Relaxed surfaces of SnGe2O6 (P321)

Miller indices refer to the conventional cell with roughly a = 8.4 Å, c = 4.5 Å. A slab's termination, or an adsorbate's site, needn't be the most stable one. Unless it was free, the lattice is the bulk crystal's, which may come from another functional.

A (10-10) slab (12 Ge, 36 O and 6 Sn atoms), relaxed in r2SCAN with the first 19 atoms held:
54
Lattice="4.4748 0 0 0 8.3729 0 0 0 28.0782" pbc="T T F"
O 1.198 0.219 11.981
O 1.054 2.85 12.035
O 1.054 5.547 12.076
Ge 2.237 1.629 12.834
Ge 0 4.186 12.834
Sn 0 7.198 12.834
O 3.421 2.85 13.633
O 3.421 5.547 13.592
O 3.277 0.219 13.687
O 1.268 1.368 14.434
O 1.054 4.163 14.391
O 1.268 6.981 14.475
Ge 2.237 5.465 15.049
Ge 2.275 0 15.251
Sn 0 2.681 15.442
O 3.277 6.909 15.843
O 3.207 4.21 16.075
O 3.277 1.245 16.223
O 1.198 5.431 16.696
O 1.47 2.727 7.028
O 1.096 5.396 7.148
O 1.011 8.352 7.087
Ge 1.972 1.252 7.887
Ge 2.07 4.155 7.991
Sn 0.149 6.865 8.129
O 3.297 2.751 8.555
O 3.169 0.021 8.743
O 3.216 5.466 8.822
O 1.148 1.246 9.522
O 1.253 4.185 9.642
O 1.189 6.91 9.858
Sn 4.399 2.706 10.229
Ge 2.222 8.357 10.422
Ge 2.235 5.475 10.595
O 3.205 1.356 11.237
O 3.226 6.975 11.172
O 3.407 4.193 11.274
O 1.236 0.049 16.812
O 1.186 2.75 17.077
Sn 0.03 6.906 17.499
Ge 2.206 4.174 17.648
Ge 2.211 1.292 17.848
O 3.27 2.774 18.362
O 3.273 5.467 18.441
O 3.302 8.327 18.498
O 1.25 1.341 19.345
O 1.343 4.316 19.401
O 0.742 6.992 19.427
Sn 0.013 2.724 19.999
Ge 2.686 5.348 20.153
Ge 3.991 8.045 20.168
O 3.55 4.115 21.048
O 2.938 6.846 21.002
O 3.857 1.132 21.092

A (10-10) slab (12 Ge, 36 O and 6 Sn atoms), relaxed in r2SCAN:
54
Lattice="4.4748 0 0 0 8.3729 0 0 0 28.3092" pbc="T T F"
O 1.101 1.074 7.103
O 1.394 4.111 7.273
O 1.555 6.798 7.276
Sn 0.271 2.63 7.993
Ge 2.069 8.297 8.118
Ge 2.119 5.409 8.288
O 3.178 1.404 8.805
O 3.504 4.199 8.86
O 3.284 7.022 8.883
O 1.209 0.222 9.712
O 1.108 2.871 9.813
O 1.066 5.574 9.791
Ge 2.29 1.627 10.521
Ge 4.458 4.225 10.515
Sn 4.445 7.215 10.534
O 3.436 2.874 11.301
O 3.4 5.56 11.28
O 3.293 0.263 11.394
O 1.285 1.397 12.132
O 1.038 4.203 12.088
O 1.265 7.013 12.166
Ge 2.222 5.494 12.744
Ge 2.265 0.03 12.953
Sn 0.014 2.708 13.13
O 3.277 6.937 13.529
O 3.2 4.232 13.758
O 3.283 1.276 13.915
O 1.192 5.463 14.394
O 1.275 0.045 14.551
O 1.198 2.751 14.78
Sn 4.461 6.894 15.179
Ge 2.209 4.217 15.356
Ge 2.253 1.307 15.565
O 3.21 2.826 16.143
O 3.437 0.016 16.221
O 3.19 5.583 16.178
O 1.181 4.449 16.916
O 1.075 1.373 17.029
O 1.039 7.061 17.008
Ge 0.017 0.039 17.795
Sn 0.03 3.028 17.775
Ge 2.185 5.813 17.788
O 3.409 1.387 18.518
O 3.367 7.057 18.496
O 3.266 4.409 18.597
O 0.971 0.013 19.45
O 1.191 2.835 19.426
O 1.297 5.59 19.504
Ge 2.356 1.222 20.022
Ge 2.406 4.111 20.191
Sn 4.204 6.817 20.317
O 2.92 2.611 21.034
O 3.08 8.298 21.036
O 3.373 5.26 21.206

A (11-21) slab (24 Ge, 72 O and 12 Sn atoms), relaxed in r2SCAN with the first 43 atoms held:
108
Lattice="9.4937 0 0 -1.583 9.3608 0 0 0 26.3274" pbc="T T F"
Ge 4.218 4.992 10.9
O 8.216 7.179 11.05
O 6.248 0.821 11.151
Ge 2.036 2.409 11.239
O 2.522 4.222 11.156
Ge 7.529 5.477 11.495
Ge 4.145 8.337 11.495
O 1.576 0.543 11.558
O 3.515 6.572 11.638
O 7.302 3.62 11.749
Sn 7.656 9.059 11.758
Sn 5.547 2.522 12
Sn 1.562 5.89 12
O 3.599 1.781 12.092
O -0.232 4.976 12.23
O 5.852 8.099 12.243
Ge 1.563 9.339 12.403
Ge -0.51 3.141 12.454
O 4.737 4.366 12.596
O 8.487 1.352 12.783
O 0.897 7.634 12.788
O 1.253 2.804 12.978
O 3.265 8.885 13.073
O 7.01 5.882 13.254
O 8.003 8.296 13.684
O 2.351 5.261 13.825
O 6.074 1.937 13.867
Ge 6.328 7.488 13.957
O 2.415 0.314 14.107
O 8.357 3.317 14.208
O 4.631 6.718 14.213
Ge 4.145 4.905 14.296
Ge 7.837 1.472 14.552
O 3.685 3.039 14.615
Ge 0.144 7.973 14.552
O 5.625 9.068 14.695
Sn 1.854 2.194 14.815
O -0.082 6.115 14.806
O 5.709 4.277 15.149
Sn 7.656 5.018 15.057
Sn 3.671 8.385 15.057
O 0.05 1.234 15.3
O 1.877 7.472 15.287
O 2.747 0.938 7.197
O 3.937 3.341 7.522
O 7.706 0.186 7.712
O 0.305 6.192 7.789
O 6.1 4.772 7.917
O 0.404 1.807 7.988
Ge 2.421 2.499 7.952
O 2.603 7.616 7.963
O 1.476 4.055 8.277
Ge 9.351 0.065 8.387
O 7.353 7.398 8.397
Ge 5.417 3.19 8.476
Ge 1.968 6.045 8.523
O 5.221 1.18 8.603
Sn 5.589 6.502 8.755
Sn 1.916 9.309 8.78
O 7.175 2.559 8.91
Sn -0.443 3.406 8.95
O -0.165 8.66 8.952
O 3.709 5.606 9.154
Ge -0.584 6.814 9.232
Ge 6.822 0.647 9.266
O 2.66 1.873 9.623
O 8.273 5.108 9.716
O 4.821 8.198 9.7
O 8.604 0.434 10.008
O 1.117 6.423 10.093
O 4.926 3.413 10.226
O 5.89 5.806 10.659
O 0.262 2.797 10.755
O 2.39 8.819 10.767
Ge 5.257 2.52 15.45
Ge 1.589 5.612 15.508
O 6.802 6.837 15.72
O 4.613 0.77 15.812
O 1.137 3.836 15.912
O 3.366 5.308 16.023
O 6.929 2.017 16.112
O -0.415 8.372 16.241
O 2.241 1.402 16.769
O 8.179 4.348 16.838
O 4.455 7.767 16.827
Ge 0.545 0.609 17.123
O 4.512 2.802 17.214
O 1.02 5.847 17.279
O 6.717 9.277 17.321
Ge 3.911 1.043 17.465
Ge 6.243 7.413 17.508
Ge 0.594 3.941 17.807
O -0.133 2.166 17.901
Sn 3.782 4.775 17.929
O 5.735 5.44 17.947
Sn 0.193 7.495 17.981
O 2.046 8.644 18.047
Sn 7.311 1.597 18.055
O 7.777 6.688 18.271
Ge 7.444 4.787 18.41
O 5.49 0.659 18.474
O 2.223 3.698 18.509
Ge 3.772 8.015 18.501
O -0.473 9.196 18.682
O 3.152 6.415 18.944
O 6.77 3.219 19.018
O 5.446 7.928 19.096
O -0.396 4.628 19.152

A (10-11) slab (18 Ge, 54 O and 9 Sn atoms), relaxed in r2SCAN with the first 34 atoms held:
81
Lattice="8.3729 0 0 4.1864 8.5208 0 0 0 25.6825" pbc="T T F"
O 8.397 3.929 10.775
O 11.192 7.746 10.948
O 5.578 7.781 10.926
O 2.819 4.005 10.979
O 5.578 3.969 11.001
Ge 10.931 5.875 10.964
O 8.397 7.822 11.153
Sn 5.692 0.749 11.498
O 7.128 2.043 12.107
Ge 7.094 3.99 12.127
O 4.162 1.954 12.245
O 1.464 1.719 12.307
Ge 4.186 3.838 12.265
O 3.967 5.695 12.296
O 9.71 5.816 12.39
O 7.012 5.852 12.368
Sn 5.361 7.05 12.868
Ge 8.373 7.05 12.868
O 9.71 8.284 13.345
O 5.651 3.86 13.428
O 7.012 8.249 13.367
O 12.34 8.405 13.439
Ge 8.373 1.741 13.47
O 8.349 3.626 13.49
Ge 2.908 1.589 13.608
O 2.942 3.537 13.628
Sn 9.879 4.83 14.237
O 8.397 6.279 14.583
O 1.391 1.61 14.734
O 7.005 1.575 14.756
O 5.578 6.32 14.809
O 11.192 6.355 14.787
Ge 10.931 8.225 14.772
O 4.21 1.651 14.961
O 2.954 2.095 6.878
O 2.819 5.371 6.889
O 5.688 1.599 7.168
O 8.515 5.514 7.37
Ge 2.696 3.743 7.453
Sn 9.94 6.812 7.774
Ge 4.147 1.487 8.157
O 11.334 8.193 8.186
O 8.353 8.149 8.297
Ge 6.866 1.658 8.494
O 4.149 3.488 8.487
O 7.001 3.554 8.491
O 5.669 7.742 8.492
O 9.709 3.453 8.603
Ge 8.388 4.729 8.999
Sn 5.441 4.795 9.194
O 2.908 1.249 9.627
O 8.319 1.295 9.552
O 7.066 5.899 9.586
O 9.733 5.922 9.601
O 3.925 6.036 9.588
Ge 4.246 7.889 9.566
O 5.531 1.527 9.668
Ge 7.058 7.824 9.69
Sn 1.499 2.473 10.437
Sn 5.66 3.057 15.333
O 9.832 4.007 16.033
O 7.11 4.31 16.038
Ge 7.024 6.319 16.028
O 9.711 8.137 16.12
O 4.101 4.338 16.154
Ge 4.258 6.232 16.163
O 12.315 8.083 16.194
O 7.071 8.262 16.368
Sn 1.209 0.922 16.612
Ge 4.321 0.935 16.855
O 5.476 2.232 17.127
Ge 8.446 3.923 17.238
O 5.673 6.288 17.247
Ge 2.776 3.897 17.306
O 2.838 2.053 17.387
O 8.258 2.163 17.399
O 8.282 5.841 17.369
O 3.028 5.925 17.62
Sn 9.804 7.04 17.807
O 4.646 0.03 18.496
O 9.813 4.101 18.502

A (03-32) slab (42 Ge, 126 O and 21 Sn atoms), relaxed in r2SCAN:
189
Lattice="8.3729 0 0 0 19.7619 0 0 0 26.7087" pbc="T T F"
O 1.749 3.061 7.253
O 2.763 18.172 7.776
O 3.018 11.861 7.945
O 8.282 4.844 7.969
O 2.503 5.742 8.073
O 2.844 0.76 8.216
O 4.913 4.941 8.183
O 2.825 8.168 8.151
O 0.164 18.329 8.247
O 0.603 11.312 8.283
O 5.321 17.987 8.34
Ge 0.317 3.154 8.444
Sn 3.171 3.748 8.392
O 5.454 7.681 8.357
O 5.467 0.986 8.508
O 0.075 1.306 8.536
O 8.335 7.642 8.471
O 0.353 14.099 8.463
Ge 4.293 19.431 8.498
Ge 1.329 19.634 8.462
Ge 3.975 6.809 8.583
Sn 2.539 10.05 8.617
Ge 1.659 12.915 8.583
O 2.988 14.396 8.612
Sn 2.807 16.399 8.551
Ge 0.819 6.171 8.656
O 5.672 14.249 8.87
O 7.023 3.188 9.434
O 6.804 10.043 9.601
O 1.495 3.387 9.784
Sn 6.796 7.997 9.772
O 7.055 16.522 9.821
O 4.389 3.192 9.853
Ge 5.77 4.532 9.864
O 4.202 9.999 9.918
Sn 7.337 14.449 9.903
O 4.236 16.272 9.933
O 1.366 16.462 9.926
Sn 6.801 1.161 9.992
Ge 8.358 11.07 9.992
Ge 0 17.79 10.019
O 1.191 9.657 10.057
Ge 4.39 14.413 10.093
Ge 5.54 17.597 10.14
O 4.156 6.044 10.225
Ge 5.511 11.301 10.233
O 7.019 12.335 10.208
O 1.311 19.184 10.238
O 6.937 5.923 10.251
O 1.416 12.356 10.339
O 4.148 18.963 10.272
O 1.262 6.003 10.421
O 4.199 12.56 10.393
O 6.943 18.923 10.381
O 2.726 1.651 11.326
O 2.875 14.548 11.33
O 8.209 7.949 11.403
O 5.641 14.568 11.443
O 8.368 1.583 11.465
O 2.712 8.139 11.523
O 5.5 8.135 11.522
O 0.227 14.612 11.53
O 5.459 1.388 11.561
Ge 1.288 2.937 11.571
Ge 4.199 2.751 11.656
O 5.55 4.075 11.731
Ge 8.266 6.125 11.677
Ge 4.11 9.362 11.743
Ge 1.628 15.946 11.726
Sn 2.722 19.398 11.654
Sn 2.921 6.08 11.777
O 2.806 4.027 11.915
O 8.327 4.262 11.925
Ge 1.182 9.216 11.87
O 8.296 10.607 11.872
Sn 2.697 12.555 11.91
O 0.239 17.302 11.866
O 5.408 10.763 11.951
O 2.69 10.507 12.098
O 2.861 17.334 12.065
O 5.605 17.347 12.052
O 6.951 6.216 12.971
O 1.261 6.267 12.997
O 6.922 13.014 13.043
O 4.198 19.346 13.091
O 7.023 19.555 13.116
O 4.35 6.286 13.176
O 4.232 12.914 13.241
Ge 5.511 14.34 13.246
O 1.378 19.552 13.2
Ge 8.36 1.05 13.343
Sn 6.863 11.037 13.34
O 1.224 12.746 13.296
O 1.224 2.453 13.413
Sn 6.863 4.162 13.369
Ge 5.75 7.6 13.354
Ge 8.36 14.149 13.366
Ge 4.249 17.481 13.354
Sn 7.243 17.481 13.354
Ge 5.511 0.859 13.462
O 4.232 2.286 13.467
O 4.35 8.913 13.533
O 1.378 15.409 13.508
O 7.023 15.407 13.593
O 4.198 15.615 13.618
O 6.922 2.185 13.665
O 1.261 8.932 13.712
O 6.951 8.983 13.738
O 2.69 4.692 14.61
O 2.861 17.627 14.644
O 5.605 17.614 14.656
Sn 2.697 2.644 14.799
O 5.408 4.436 14.757
O 8.296 4.592 14.837
Ge 1.182 5.983 14.839
O 8.327 10.937 14.784
O 2.806 11.172 14.794
O 0.239 17.659 14.843
Sn 2.921 9.119 14.932
Ge 4.11 5.838 14.965
Ge 8.266 9.074 15.032
O 5.55 11.124 14.978
Ge 1.628 19.015 14.983
Ge 1.288 12.262 15.138
Ge 4.199 12.448 15.052
O 5.459 13.811 15.148
Sn 2.722 15.563 15.055
O 0.227 0.587 15.179
O 2.712 7.061 15.186
O 5.5 7.064 15.186
O 8.368 13.616 15.244
O 5.641 0.631 15.266
O 8.209 7.25 15.305
O 2.875 0.651 15.379
O 2.726 13.549 15.382
O 4.199 2.639 16.316
O 1.262 9.196 16.288
O 6.943 16.038 16.327
O 1.416 2.844 16.37
O 4.148 15.998 16.437
O 7.019 2.864 16.501
Ge 5.511 3.899 16.475
O 4.156 9.155 16.484
O 6.937 9.276 16.457
O 1.311 15.777 16.471
Ge 4.39 0.786 16.616
Ge 5.54 17.364 16.569
Ge 8.358 4.13 16.716
O 1.191 5.542 16.652
Sn 6.801 14.038 16.717
Ge 0 17.171 16.69
Sn 7.337 0.75 16.806
O 4.202 5.2 16.79
Ge 5.77 10.667 16.844
O 1.366 18.499 16.782
O 4.236 18.689 16.776
Sn 6.796 7.202 16.937
O 1.495 11.812 16.924
O 4.389 12.008 16.855
O 7.055 18.44 16.888
O 6.804 5.156 17.107
O 7.023 12.011 17.274
O 5.672 0.95 17.838
O 2.988 0.803 18.096
Ge 1.659 2.284 18.125
Sn 2.539 5.149 18.092
Ge 3.975 8.39 18.125
Ge 0.819 9.028 18.053
O 0.353 1.1 18.246
O 8.335 7.557 18.237
O 0.075 13.894 18.173
O 5.467 14.213 18.201
Ge 1.329 15.327 18.247
Ge 4.293 15.53 18.211
Sn 2.807 18.562 18.158
Sn 3.171 11.452 18.317
Ge 0.317 12.045 18.264
O 0.603 3.887 18.426
O 5.454 7.518 18.352
O 5.321 16.974 18.369
O 4.913 10.258 18.526
O 2.844 14.439 18.493
O 0.164 16.632 18.462
O 2.825 7.031 18.557
O 2.503 9.458 18.636
O 8.282 10.355 18.739
O 3.018 3.338 18.764
O 2.763 16.789 18.932
O 1.749 12.138 19.456

A (30-32) slab (42 Ge, 126 O and 21 Sn atoms), relaxed in r2SCAN:
189
Lattice="8.3729 0 0 0 19.7619 0 0 0 26.6078" pbc="T T F"
O 5.618 19.169 7.166
O 5.915 6.235 7.302
O 6.943 14.549 7.801
O 4.036 1.513 7.926
O 7.018 1.57 7.92
O 4.051 8.101 7.939
O 7.013 4.035 8.049
O 1.22 1.775 8.094
O 7.022 8.617 8.067
Sn 5.397 2.88 8.314
Ge 4.378 6.384 8.341
O 4.302 14.897 8.279
Ge 6.951 19.592 8.322
Ge 0.076 3.073 8.429
O 4.026 4.553 8.444
Sn 5.745 16.22 8.397
Ge 4.308 19.546 8.382
Ge 6.961 6.928 8.542
Sn 5.351 9.58 8.535
O 4.146 11.105 8.502
O 7.205 17.585 8.455
O 1.236 4.428 8.589
O 6.984 11.307 8.567
Ge 6.784 13.094 8.705
O 4.198 17.655 8.707
O 1.416 10.916 8.78
O 1.507 17.252 8.869
O 2.79 6.417 9.442
O 8.353 19.45 9.494
O 0.042 6.694 9.552
O 2.895 19.477 9.557
O 5.652 19.76 9.624
O 5.584 6.578 9.721
O 8.297 13.04 9.7
O 2.785 13.207 9.705
Ge 2.503 4.563 9.808
Ge 2.875 11.304 9.776
Ge 0.061 11.128 9.926
O 5.506 13.13 9.94
Ge 0.092 17.601 9.893
Sn 1.495 1.124 9.955
Sn 1.582 8.006 9.963
Ge 4.176 14.449 10.031
Ge 2.864 17.552 10.036
O 8.316 2.606 10.208
O 3.001 9.347 10.216
O 5.581 2.741 10.349
O 2.831 2.756 10.26
Sn 1.242 14.432 10.279
O 8.145 15.773 10.324
O 8.371 9.301 10.373
O 2.841 15.674 10.392
O 5.556 15.716 10.38
O 5.634 9.151 10.517
O 3.956 4.686 11.213
O 1.456 11.422 11.205
O 7.043 17.745 11.218
O 7.018 4.853 11.296
O 4.122 11.207 11.32
O 7.127 11.151 11.348
O 1.386 17.809 11.272
O 1.327 4.835 11.387
O 4.167 17.91 11.446
Ge 7.07 2.955 11.477
Ge 4.152 2.853 11.559
Sn 5.702 19.317 11.561
Sn 5.35 6.073 11.683
Ge 8.366 6.067 11.695
Ge 4.19 9.385 11.661
Ge 6.779 15.942 11.718
O 7.089 1.012 11.825
Ge 7.1 9.264 11.755
O 4.178 0.978 11.934
O 1.327 7.385 11.891
O 7.043 7.362 11.875
Sn 5.66 12.501 11.903
O 4.165 13.97 11.917
O 1.459 0.772 11.985
O 3.96 7.53 11.964
O 7.022 14.089 12.114
O 1.404 14.043 12.236
O 5.625 3.126 12.731
O 8.311 2.865 12.887
O 2.81 9.429 12.943
O 5.597 9.469 12.912
O 2.94 2.808 12.967
O 8.159 16.02 13.044
Ge 8.366 1 13.143
O 0.001 9.564 13.108
O 2.816 16.178 13.089
O 5.516 16.196 13.085
Sn 1.497 11.054 13.188
Ge 2.933 0.88 13.306
Ge 2.587 7.6 13.304
Ge 2.933 14.32 13.302
Sn 1.178 17.481 13.304
Ge 4.14 17.481 13.304
Sn 1.497 4.145 13.419
O 0.001 5.635 13.5
Ge 8.366 14.199 13.465
O 2.816 18.783 13.519
O 5.516 18.766 13.523
O 2.94 12.391 13.641
O 8.159 18.941 13.564
O 5.597 5.73 13.696
O 2.81 5.77 13.665
O 8.311 12.335 13.721
O 5.625 12.073 13.877
O 1.404 1.157 14.372
O 7.022 1.11 14.494
O 3.96 7.669 14.644
O 1.459 14.427 14.623
O 4.165 1.229 14.691
Sn 5.66 2.698 14.704
O 1.327 7.814 14.717
O 7.043 7.837 14.733
O 4.178 14.221 14.674
O 7.089 14.187 14.783
Ge 4.19 5.814 14.947
Ge 7.1 5.935 14.853
Sn 5.35 9.126 14.925
Ge 8.366 9.132 14.912
Ge 6.779 19.019 14.89
Ge 4.152 12.346 15.049
Sn 5.702 15.644 15.047
Ge 7.07 12.244 15.131
O 1.327 10.364 15.221
O 4.167 17.051 15.161
O 4.122 3.992 15.287
O 7.127 4.048 15.26
O 7.018 10.346 15.312
O 1.386 17.152 15.336
O 1.456 3.778 15.403
O 3.956 10.513 15.395
O 7.043 17.216 15.389
O 5.634 6.049 16.091
O 8.371 5.899 16.234
O 5.556 19.245 16.228
O 2.841 19.287 16.215
Sn 1.242 0.767 16.329
O 2.831 12.444 16.348
O 5.581 12.458 16.259
O 8.145 19.188 16.284
O 3.001 5.852 16.392
O 8.316 12.593 16.4
Ge 4.176 0.75 16.577
Sn 1.582 7.194 16.645
Ge 2.864 17.409 16.571
O 5.506 2.069 16.668
Ge 0.061 4.071 16.681
Sn 1.495 14.075 16.653
Ge 0.092 17.36 16.715
Ge 2.875 3.895 16.832
Ge 2.503 10.636 16.8
O 2.785 1.992 16.903
O 8.297 2.159 16.908
O 5.584 8.621 16.887
O 5.652 15.201 16.984
O 0.042 8.505 17.055
O 2.895 15.484 17.05
O 8.353 15.511 17.114
O 2.79 8.782 17.165
O 1.507 17.709 17.738
O 1.416 4.283 17.828
Ge 6.784 2.105 17.903
O 4.198 17.306 17.901
O 6.984 3.893 18.04
O 1.236 10.771 18.019
O 4.146 4.094 18.106
Sn 5.351 5.619 18.073
Ge 6.961 8.271 18.066
O 4.026 10.646 18.163
Ge 0.076 12.126 18.179
Ge 4.308 15.415 18.226
O 7.205 17.376 18.153
Sn 5.745 18.741 18.21
O 4.302 0.302 18.329
Ge 4.378 8.815 18.267
Sn 5.397 12.319 18.294
Ge 6.951 15.37 18.286
O 7.022 6.582 18.541
O 1.22 13.424 18.514
O 7.013 11.164 18.559
O 4.051 7.098 18.668
O 7.018 13.629 18.688
O 4.036 13.687 18.682
O 6.943 0.65 18.807
O 5.915 8.965 19.306
O 5.618 15.792 19.442
